Relaxed structures: Pd(111) on TiN(110) (rock salt structure)

The metal film is strained to fit the substrate, and the learned potential PET-MAD placed it. DFT then relaxed the substrate's upper half and the film's two nearest planes, with the rest of the film rigid.

The strained film alone (52 Pd atoms), relaxed in r2SCAN+rVV10:
52
Lattice="-5.9753 4.2251 0 -8.9629 -8.4503 0 0 0 27.2377" pbc="T T F"
Pd -8.398 -7.154 15.059
Pd -12.766 -5.201 15.055
Pd -10.007 -4.883 15.054
Pd -7.244 -4.555 15.052
Pd -11.615 -2.607 15.056
Pd -8.859 -2.284 15.056
Pd -6.096 -1.959 15.055
Pd -3.339 -1.632 15.056
Pd -10.463 -0.008 15.051
Pd -7.71 0.313 15.052
Pd -4.948 0.642 15.054
Pd -2.189 0.963 15.055
Pd -6.557 2.911 15.057
Pd -11.267 -5.89 17.266
Pd -8.508 -5.564 17.266
Pd -5.749 -5.24 17.266
Pd -12.872 -3.614 17.268
Pd -10.115 -3.292 17.264
Pd -7.358 -2.965 17.265
Pd -4.601 -2.639 17.264
Pd -8.968 -0.691 17.266
Pd -6.21 -0.365 17.265
Pd -3.452 -0.039 17.266
Pd -0.692 0.288 17.269
Pd -7.818 1.911 17.264
Pd -5.061 2.236 17.266
Pd -9.784 -6.569 19.447
Pd -7.026 -6.244 19.447
Pd -14.15 -4.619 19.447
Pd -11.392 -4.294 19.447
Pd -8.635 -3.969 19.447
Pd -5.877 -3.644 19.447
Pd -10.243 -1.694 19.447
Pd -7.486 -1.369 19.447
Pd -4.728 -1.044 19.447
Pd -1.97 -0.719 19.447
Pd -9.094 0.907 19.447
Pd -6.336 1.232 19.447
Pd -3.579 1.556 19.447
Pd -8.328 -7.219 21.694
Pd -12.695 -5.269 21.694
Pd -9.937 -4.944 21.694
Pd -7.179 -4.619 21.694
Pd -11.546 -2.669 21.694
Pd -8.788 -2.344 21.694
Pd -6.03 -2.019 21.694
Pd -3.272 -1.694 21.694
Pd -10.397 -0.069 21.694
Pd -7.639 0.256 21.694
Pd -4.881 0.581 21.694
Pd -2.123 0.906 21.694
Pd -6.49 2.856 21.694

The substrate's slab alone (42 N and 42 Ti atoms), relaxed in r2SCAN+rVV10:
84
Lattice="-5.9753 4.2251 0 -8.9629 -8.4503 0 0 0 27.2377" pbc="T T F"
N -13.445 -4.224 5.5
N -10.457 -4.224 5.5
N -7.469 -4.224 5.5
N -4.482 -4.224 5.5
N -7.469 0.001 5.5
N -4.482 0.001 5.5
N -1.494 0.001 5.5
Ti -10.457 -6.338 5.639
Ti -7.469 -6.338 5.639
Ti -10.457 -2.113 5.639
Ti -7.469 -2.113 5.639
Ti -4.482 -2.113 5.639
Ti -7.469 2.112 5.639
Ti -4.482 2.112 5.639
N -8.963 -6.338 6.949
Ti -11.951 -4.225 6.86
Ti -8.964 -4.225 6.86
Ti -5.976 -4.225 6.86
N -11.951 -2.113 6.949
N -8.963 -2.113 6.949
N -5.975 -2.113 6.949
N -2.988 -2.113 6.949
Ti -8.964 0 6.86
Ti -5.976 0 6.86
Ti -2.989 0 6.86
Ti -0.001 0 6.86
N -5.975 2.113 6.949
N -2.988 2.113 6.949
Ti -10.457 -6.338 8.447
Ti -7.469 -6.338 8.447
N -13.444 -4.225 8.447
N -10.457 -4.225 8.447
N -7.469 -4.225 8.447
N -4.481 -4.225 8.447
Ti -10.457 -2.112 8.447
Ti -7.469 -2.112 8.447
Ti -4.481 -2.112 8.447
N -7.469 0 8.447
N -4.481 0 8.447
N -1.494 0 8.447
Ti -7.469 2.113 8.447
Ti -4.481 2.113 8.447
N -8.963 -6.338 9.945
N -11.95 -2.113 9.945
N -8.963 -2.113 9.945
N -5.975 -2.113 9.945
N -2.988 -2.113 9.945
N -5.975 2.112 9.945
N -2.988 2.112 9.945
Ti -11.95 -4.225 9.972
Ti -8.963 -4.225 9.972
Ti -5.975 -4.225 9.972
Ti -8.963 0 9.972
Ti -5.975 0 9.972
Ti -2.987 0 9.972
Ti 0 0 9.972
Ti -10.457 -6.338 11.543
Ti -7.469 -6.338 11.543
N -13.445 -4.226 11.46
N -10.457 -4.226 11.46
N -7.469 -4.226 11.46
N -4.482 -4.226 11.46
Ti -10.457 -2.113 11.543
Ti -7.469 -2.113 11.543
Ti -4.482 -2.113 11.543
N -7.469 -0.001 11.46
N -4.482 -0.001 11.46
N -1.494 -0.001 11.46
Ti -7.469 2.112 11.543
Ti -4.482 2.112 11.543
Ti -11.951 -4.226 12.769
Ti -8.963 -4.226 12.769
Ti -5.976 -4.226 12.769
Ti -8.963 -0.001 12.769
Ti -5.976 -0.001 12.769
Ti -2.988 -0.001 12.769
Ti 0 -0.001 12.769
N -8.963 -6.338 12.901
N -11.951 -2.113 12.901
N -8.963 -2.113 12.901
N -5.975 -2.113 12.901
N -2.988 -2.113 12.901
N -5.975 2.112 12.901
N -2.988 2.112 12.901

The strained film alone (52 Pd atoms), relaxed in r2SCAN+rVV10:
52
Lattice="-5.9753 4.2251 0 -8.9629 -8.4503 0 0 0 27.2377" pbc="T T F"
Pd -10.701 -7.165 15.19
Pd -7.943 -6.84 15.19
Pd -12.31 -4.89 15.19
Pd -9.552 -4.565 15.19
Pd -6.794 -4.24 15.19
Pd -11.161 -2.29 15.19
Pd -8.403 -1.965 15.19
Pd -5.645 -1.64 15.19
Pd -2.887 -1.315 15.19
Pd -10.012 0.31 15.19
Pd -7.254 0.635 15.19
Pd -4.496 0.96 15.19
Pd -6.105 3.235 15.19
Pd -9.237 -7.822 17.418
Pd -10.846 -5.547 17.418
Pd -8.088 -5.222 17.418
Pd -5.33 -4.897 17.418
Pd -12.455 -3.272 17.418
Pd -9.697 -2.947 17.418
Pd -6.939 -2.622 17.418
Pd -4.181 -2.297 17.418
Pd -8.548 -0.347 17.418
Pd -5.79 -0.022 17.418
Pd -3.032 0.303 17.418
Pd -7.399 2.253 17.418
Pd -4.641 2.578 17.418
Pd -9.382 -6.202 19.611
Pd -6.624 -5.877 19.611
Pd -13.748 -4.252 19.611
Pd -10.99 -3.927 19.611
Pd -8.232 -3.602 19.611
Pd -5.475 -3.277 19.611
Pd -9.841 -1.327 19.611
Pd -7.083 -1.002 19.611
Pd -4.326 -0.677 19.611
Pd -1.568 -0.351 19.611
Pd -8.692 1.274 19.611
Pd -5.934 1.599 19.611
Pd -3.176 1.924 19.611
Pd -10.684 -7.177 21.858
Pd -7.926 -6.852 21.858
Pd -12.293 -4.902 21.858
Pd -9.535 -4.577 21.858
Pd -6.777 -4.252 21.858
Pd -11.143 -2.302 21.858
Pd -8.386 -1.977 21.858
Pd -5.628 -1.652 21.858
Pd -2.87 -1.327 21.858
Pd -9.994 0.299 21.858
Pd -7.237 0.624 21.858
Pd -4.479 0.949 21.858
Pd -6.088 3.224 21.858
